Relaxed structures: In0.1875Al0.8125N/Al0.375Ga0.625N on In0.1875Al0.8125N(0001)

Each layer is strained to the substrate's lattice, and an alloy is one quasirandom cell.

A superlattice of the two layers (Al26Ga16In6N48), relaxed in r2SCAN:
96
Lattice="6.368 0 0 -3.184 5.5149 0 0 0 30.6368" pbc="T T T"
N 1.574 0.778 0.539
N 4.793 0.779 0.541
N -0.001 3.811 0.569
N 3.183 3.829 0.692
Al -1.563 4.614 1.249
Al 1.562 4.614 1.249
In 3.183 1.819 1.299
In 0 1.852 1.341
N -1.454 4.685 3.168
N 1.453 4.685 3.168
N 3.184 1.696 3.423
N 0 1.839 3.492
Al 0 3.718 3.9
In 3.184 3.727 3.89
Al 1.604 0.894 3.961
Al 4.763 0.894 3.961
N 0 3.696 5.809
N 1.593 0.895 5.86
N 4.774 0.895 5.86
N 3.184 3.677 6.01
Al 0 1.843 6.394
Al 3.184 1.821 6.451
Al -1.579 4.588 6.46
Al 1.579 4.588 6.46
N 3.184 1.839 8.343
N 0 1.852 8.298
N -1.581 4.582 8.323
N 1.581 4.582 8.323
Al 1.586 0.902 8.856
Al 4.782 0.902 8.856
Al 0 3.688 8.904
Al 3.184 3.695 8.899
N 1.577 0.773 10.698
N 4.79 0.773 10.699
N 0 3.803 10.789
N 3.184 3.817 10.823
Al -1.573 4.61 11.424
Al 1.573 4.61 11.424
In 0 1.833 11.516
In 3.184 1.815 11.475
N -1.461 4.68 13.347
N 1.461 4.679 13.347
N 3.184 1.688 13.6
N 0.001 1.834 13.656
Al 1.598 0.889 14.135
Al 4.771 0.89 14.133
Al 0 3.711 14.066
In 3.184 3.719 14.081
N 1.555 0.909 16.032
N 4.814 0.909 16.028
N 0 3.649 15.979
N 3.185 3.676 16.193
Al -0.001 1.84 16.614
Ga 3.186 1.803 16.658
Ga -1.566 4.59 16.701
Ga 1.566 4.591 16.697
N -0.002 1.885 18.532
N 3.186 1.823 18.6
N -1.546 4.571 18.643
N 1.545 4.573 18.634
Ga 1.58 0.924 19.195
Ga 4.787 0.92 19.204
Al 0.003 3.663 19.222
Ga 3.181 3.669 19.202
N 1.589 0.922 21.134
N 0.037 3.687 21.117
N 4.78 0.88 21.153
N 3.149 3.691 21.158
Ga -1.588 4.593 21.74
Al 1.59 4.594 21.739
Ga -0.001 1.838 21.753
Ga 3.186 1.834 21.757
N 1.624 4.621 23.634
N 0.001 1.799 23.693
N 3.184 1.835 23.716
N -1.622 4.621 23.69
Ga 0.007 3.68 24.249
Al 3.179 3.681 24.231
Al 1.591 0.923 24.265
Al 4.778 0.917 24.256
N 3.18 3.685 26.11
N 1.556 0.945 26.156
N 4.812 0.942 26.15
N 0.002 3.643 26.183
Al -0.001 1.846 26.765
Ga 3.184 1.853 26.757
Ga -1.598 4.596 26.755
Ga 1.596 4.597 26.762
N -0.001 1.899 28.665
N 3.184 1.866 28.714
N -1.563 4.573 28.698
N 1.562 4.574 28.701
Ga 1.579 0.916 29.268
Ga 4.788 0.917 29.271
Al -0.001 3.696 29.302
Ga 3.184 3.713 29.347

A superlattice of the two layers (Al28Ga16In4N48), relaxed in r2SCAN:
96
Lattice="6.368 0 0 -3.184 5.5149 0 0 0 30.6368" pbc="T T T"
N 1.454 4.676 0.627
N 3.181 1.691 0.698
N -1.461 4.676 0.688
N -0.002 1.843 0.77
Al 1.601 0.917 1.332
Al 4.763 0.909 1.321
Al 0.004 3.696 1.317
In 3.173 3.687 1.31
N 4.772 0.918 3.245
N 0.004 3.685 3.231
N 1.596 0.922 3.251
N 3.183 3.68 3.435
Al 0 1.848 3.825
Al 3.185 1.831 3.882
Al -1.576 4.602 3.862
Al 1.578 4.602 3.869
N 0 1.856 5.735
N -1.579 4.597 5.743
N 1.581 4.597 5.747
N 3.185 1.844 5.78
Al 1.586 0.91 6.302
Al 4.783 0.91 6.306
Al 0 3.698 6.337
Al 3.185 3.707 6.329
N 1.578 0.783 8.154
N 4.792 0.784 8.156
N 0.001 3.809 8.236
N 3.185 3.826 8.267
In 3.184 1.828 8.939
Al -1.573 4.617 8.88
Al 1.574 4.617 8.88
In 0.002 1.844 8.989
N -1.461 4.683 10.816
N 1.463 4.682 10.816
N 3.184 1.697 11.075
N 0.001 1.838 11.146
Al 1.603 0.89 11.62
Al 4.767 0.89 11.618
Al 0.001 3.72 11.555
In 3.185 3.726 11.572
N 1.592 0.889 13.53
N 4.778 0.889 13.527
N 0 3.694 13.483
N 3.185 3.677 13.703
Al 0 1.838 14.074
Al 3.186 1.81 14.118
Al -1.573 4.589 14.158
Al 1.575 4.59 14.154
N 3.187 1.818 16.005
N -0.002 1.878 15.993
N -1.545 4.566 16.045
N 1.545 4.568 16.037
Ga 1.588 0.915 16.636
Ga 4.781 0.911 16.645
Ga 3.181 3.664 16.634
Al 0.004 3.665 16.658
N 1.592 0.915 18.584
N 4.777 0.873 18.605
N 0.037 3.685 18.564
N 3.15 3.686 18.603
Ga 0 1.834 19.207
Ga 3.186 1.831 19.219
Ga -1.589 4.585 19.2
Al 1.591 4.587 19.199
N 1.624 4.612 21.105
N 0.001 1.794 21.162
N 3.184 1.831 21.19
N -1.623 4.613 21.162
Al 1.59 0.915 21.745
Al 4.779 0.909 21.732
Ga 0.005 3.674 21.738
Al 3.179 3.676 21.72
N 1.555 0.935 23.645
N 4.812 0.933 23.634
N 3.181 3.68 23.613
N 0.001 3.638 23.687
Al -0.002 1.834 24.261
Ga 3.186 1.839 24.251
Ga -1.598 4.594 24.274
Ga 1.596 4.596 24.276
N 3.186 1.845 26.209
N -0.004 1.88 26.164
N -1.564 4.574 26.239
N 1.56 4.578 26.233
Ga 1.579 0.927 26.809
Ga 4.787 0.925 26.821
Al 0.001 3.667 26.815
Ga 3.18 3.68 26.858
N 0.035 3.685 28.72
N 1.579 0.929 28.757
N 4.787 0.889 28.778
N 3.148 3.698 28.835
Ga -0.002 1.849 29.415
Ga 3.185 1.815 29.39
Ga -1.564 4.607 29.376
Al 1.562 4.608 29.375
